Relaxed crystal structures

KSn2Se4 (Cm), relaxed in r2SCAN:
{"group": "Cm", "cell": {"a": 6.564, "b": 19.181, "c": 7.521, "beta": 95.96}, "sites": [["K", "4b", 0, 0.1554, 0], ["Sn", "2a", 0.401, 0, 0.5875], ["Sn", "2a", 0.5032, 0, 0.0948], ["Sn", "4b", 0.4836, 0.1886, 0.407], ["Se", "2a", 0.1809, 0, 0.8412], ["Se", "2a", 0.1867, 0, 0.2926], ["Se", "4b", 0.0061, 0.3358, 0.0859], ["Se", "4b", 0.1181, 0.1904, 0.5043], ["Se", "4b", 0.1699, 0.4022, 0.6137]]}
